Relaxed structures from a DFT study of the reaction AlH3(N(CH3)3)* → AlH2(N(CH3)3)* + H* on Al-terminated RuAl(100) precovered with 1.9 tmm per nm²

They can include metastable forms and reference structures, such as a clean host or a free molecule. Learned potentials proposed many of the starting structures, and made any amorphous part.

A slab (Al48C8H12Ru36), relaxed in rev-vdW-DF2 with the first 48 atoms held:
104
Lattice="10.7907 0 0 -4.1503 9.9606 0 0 0 27.5" pbc="T T F"
Al 0 0 6
Al 4.15 0.83 6
Al 8.3 1.66 6
Al 1.66 2.49 6
Al 5.81 3.32 6
Al -0.83 4.15 6
Al 3.32 4.98 6
Al 7.471 5.81 6
Al 0.83 6.64 6
Al 4.98 7.471 6
Al -1.66 8.3 6
Al 2.49 9.131 6
Ru 2.075 0.415 7.496
Ru 6.225 1.245 7.496
Ru -0.415 2.075 7.496
Ru 3.735 2.905 7.496
Ru 7.886 3.735 7.496
Ru 1.245 4.565 7.496
Ru 5.395 5.395 7.496
Ru -1.245 6.225 7.496
Ru 2.905 7.056 7.496
Ru 7.055 7.886 7.496
Ru 0.415 8.716 7.496
Ru 4.565 9.546 7.496
Al 0 0 8.993
Al 4.15 0.83 8.993
Al 8.3 1.66 8.993
Al 1.66 2.49 8.993
Al 5.81 3.32 8.993
Al -0.83 4.15 8.993
Al 3.32 4.98 8.993
Al 7.471 5.81 8.993
Al 0.83 6.64 8.993
Al 4.98 7.471 8.993
Al -1.66 8.3 8.993
Al 2.49 9.131 8.993
Ru 2.075 0.415 10.489
Ru 6.225 1.245 10.489
Ru -0.415 2.075 10.489
Ru 3.735 2.905 10.489
Ru 7.886 3.735 10.489
Ru 1.245 4.565 10.489
Ru 5.395 5.395 10.489
Ru -1.245 6.225 10.489
Ru 2.905 7.056 10.489
Ru 7.055 7.886 10.489
Ru 0.415 8.716 10.489
Ru 4.565 9.546 10.489
Al 0.014 0.011 11.98
Al 4.155 0.838 11.97
Al 8.307 1.685 11.99
Al 1.652 2.461 11.979
Al 5.828 3.339 11.994
Al -0.839 4.136 11.984
Al 3.326 4.988 11.972
Al 7.438 5.779 12.002
Al 0.847 6.639 11.956
Al 5.005 7.462 11.987
Al -1.677 8.311 11.976
Al 2.464 9.13 11.975
Ru -1.277 6.217 13.442
Ru 4.536 9.549 13.442
Ru 6.264 1.239 13.537
Ru 3.734 2.911 13.507
Ru 1.235 4.544 13.499
Ru 2.948 7.09 13.526
Ru 0.384 8.712 13.492
Ru 2.096 0.37 13.56
Ru -0.442 2.12 13.578
Ru 7.931 3.714 13.607
Ru 5.377 5.441 13.576
Ru 7.08 7.856 13.556
Al 0.834 6.639 14.678
Al 6.625 9.954 14.714
Al 4.175 0.827 14.773
Al 1.655 2.47 14.79
Al 5.82 3.324 14.772
Al 3.296 5 14.787
Al 2.414 9.113 14.926
Al 8.334 1.559 15.035
Al -0.823 4.277 15.033
Al 7.423 5.781 14.964
Al 4.992 7.612 15.015
Al -1.621 8.181 15.023
C 8.474 0.863 17.075
C -0.873 5.009 17.06
C 7.575 5.786 17.095
C -1.436 7.499 17.062
C 4.866 8.335 17.055
C 2.526 9.125 17.056
C -1.828 6.101 17.163
C 3.917 9.432 17.152
H 0.157 5.279 17.331
H 9.511 1.05 17.388
H 7.287 4.773 17.398
H 6.877 6.558 17.432
H -0.396 7.698 17.357
H 2.229 8.116 17.366
H 5.889 8.605 17.355
H 1.83 9.905 17.386
H 7.781 1.538 17.6
H -1.195 4.113 17.615
H 4.528 7.439 17.598
H -2.123 8.168 17.601
